Relaxed point defects in Cr5N6 (P63/mcm)

Each is one defect in a periodic cell, named by the atoms that it adds and removes. Nearby atoms may have rearranged, and its site needn't be the most stable one. Unless it was free, the lattice is the bulk crystal's, which may come from another functional.

One interstitial He atom (Cr30HeN36), relaxed in r2SCAN with the lattice free:
67
Lattice="-7.0451 4.0675 0 -0.0055 -8.1444 0.0005 -0.0003 -0.0006 10.0765" pbc="T T T"
N -1.537 -5.463 1.324
N -3.963 -4.063 1.324
N -6.211 -2.622 1.345
N -1.526 -2.643 1.326
N -3.885 -1.392 1.329
N -6.308 0.007 1.329
N -1.639 0.011 1.342
N -3.873 1.427 1.332
N -6.216 2.653 1.342
Cr -0.765 -6.795 2.517
Cr -3.109 -5.385 2.519
Cr -5.502 -4.06 2.517
Cr -0.807 -4.056 2.515
Cr -3.109 -2.727 2.515
Cr -5.454 -1.311 2.527
Cr -0.759 -1.314 2.52
Cr -3.157 0.014 2.524
Cr -5.455 1.34 2.524
N -1.535 -5.46 3.705
N -3.961 -4.059 3.705
N -6.225 -2.647 3.71
N -1.527 -2.645 3.706
N -3.88 -1.391 3.708
N -6.31 0.012 3.708
N -1.61 0.015 3.708
N -3.873 1.427 3.71
N -6.228 2.681 3.708
Cr -2.345 -6.778 5.032
Cr -4.698 -5.42 5.032
Cr -4.691 -2.707 5.033
Cr -7.044 -1.349 5.033
Cr -2.345 -1.346 5.033
Cr -7.038 1.364 5.033
N -0.8 -6.72 6.355
N -3.158 -5.47 6.358
N -5.42 -4.053 6.355
N -0.72 -4.049 6.356
N -3.147 -2.649 6.356
N -5.503 -1.397 6.362
N -0.805 -1.395 6.359
N -3.069 0.021 6.359
N -5.492 1.42 6.359
Cr -1.576 -5.383 7.539
Cr -3.873 -4.056 7.539
Cr -6.271 -2.727 7.549
Cr -1.576 -2.73 7.543
Cr -3.921 -1.315 7.548
Cr -6.223 0.014 7.548
Cr -1.528 0.018 7.546
Cr -6.265 2.753 7.546
Cr -3.921 1.343 7.551
N -0.817 -6.697 8.721
N -3.157 -5.468 8.736
N -5.391 -4.056 8.721
N -0.723 -4.054 8.734
N -3.15 -2.653 8.734
N -5.504 -1.398 8.742
N -0.819 -1.419 8.725
N -3.068 0.017 8.739
N -5.496 1.419 8.739
Cr -2.348 -6.762 10.071
Cr -4.682 -5.414 10.071
He -7.039 -4.057 10.071
Cr -4.678 -2.692 10.071
Cr -7.038 -1.33 10.071
Cr -2.349 -1.341 10.071
Cr -7.032 1.363 10.071

One interstitial Co atom (CoCr40N48, net moment 3 μB), relaxed in r2SCAN with the lattice free:
89
Lattice="4.7182 -8.1711 -0.0003 14.164 -8.1656 -0.0004 -4.7135 16.3453 10.0412" pbc="T T T"
Cr 16.535 -14.968 0.001
Cr 14.167 -13.603 0.003
Cr 9.454 -10.879 0.001
Cr 14.176 -10.884 0.003
Cr 7.09 -9.527 0.003
Cr 11.809 -9.524 0.003
Cr 7.091 -6.803 0.003
N 12.627 -10.837 1.325
N 14.975 -9.567 1.316
N 12.532 -8.166 1.322
N 5.537 -6.754 1.326
N 10.265 -6.752 1.318
N 7.892 -5.488 1.322
N 12.624 -5.491 1.329
N 5.454 -4.09 1.315
N 10.166 -4.087 1.329
N 3.19 -2.663 1.331
N 5.54 -1.402 1.323
N 3.09 -0.005 1.32
Cr 15.753 -10.905 2.497
Cr 13.396 -9.493 2.509
Cr 10.987 -8.163 2.504
Cr 8.671 -6.836 2.507
Cr 13.396 -6.831 2.521
Cr 6.311 -5.418 2.509
Cr 11.035 -5.424 2.498
Cr 3.919 -4.084 2.491
Cr 8.62 -4.084 2.514
Cr 6.32 -2.748 2.509
Cr 3.961 -1.325 2.516
Cr 1.542 0.005 2.504
N 14.993 -6.755 3.696
N 12.613 -5.46 3.732
N 10.22 -4.084 3.743
N 7.908 -2.666 3.696
N 12.613 -2.699 3.745
N 5.547 -1.397 3.696
N 10.26 -1.391 3.697
N 3.089 0.007 3.69
N 7.812 0.001 3.693
N 5.55 1.414 3.697
N 3.176 2.682 3.695
N 0.736 4.085 3.694
Cr 14.22 -5.478 5.024
Co 11.807 -4.078 5.022
Cr 9.397 -2.694 5.02
Cr 7.082 -1.359 5.022
Cr 11.801 -1.289 5.021
Cr 7.082 1.314 5.025
Cr 2.36 1.364 5.023
Cr 4.66 2.691 5.023
Cr 0.053 5.479 5.023
N 13.406 -4.071 6.3
N 11.013 -2.69 6.312
N 6.363 0.01 6.349
N 11.082 0.019 6.349
N 8.643 1.41 6.349
N 6.291 2.722 6.301
N 3.999 4.1 6.348
N 1.562 5.502 6.349
N -0.812 6.767 6.35
N 8.625 -1.406 6.351
N 3.91 1.411 6.35
N 1.549 2.673 6.356
Cr 12.627 0.01 7.535
Cr 10.221 1.34 7.543
Cr 7.866 2.752 7.548
Cr 5.537 4.097 7.547
Cr 10.277 4.1 7.529
Cr 3.141 5.426 7.542
Cr 0.78 6.846 7.536
Cr 5.5 6.846 7.523
Cr 3.193 8.176 7.535
Cr 0.772 9.506 7.531
Cr -1.587 10.929 7.538
Cr 7.868 5.441 7.552
N 11.084 0.008 8.72
N 10.984 2.687 8.727
N 4.002 4.096 8.727
N 8.732 4.099 8.713
N 1.555 5.498 8.723
N 6.276 5.508 8.715
N 3.912 6.766 8.723
N 8.63 6.773 8.728
N 1.646 8.181 8.72
N -0.808 9.58 8.723
N 3.916 9.58 8.73
N 1.541 10.846 8.716
Cr 0.015 10.898 10.039
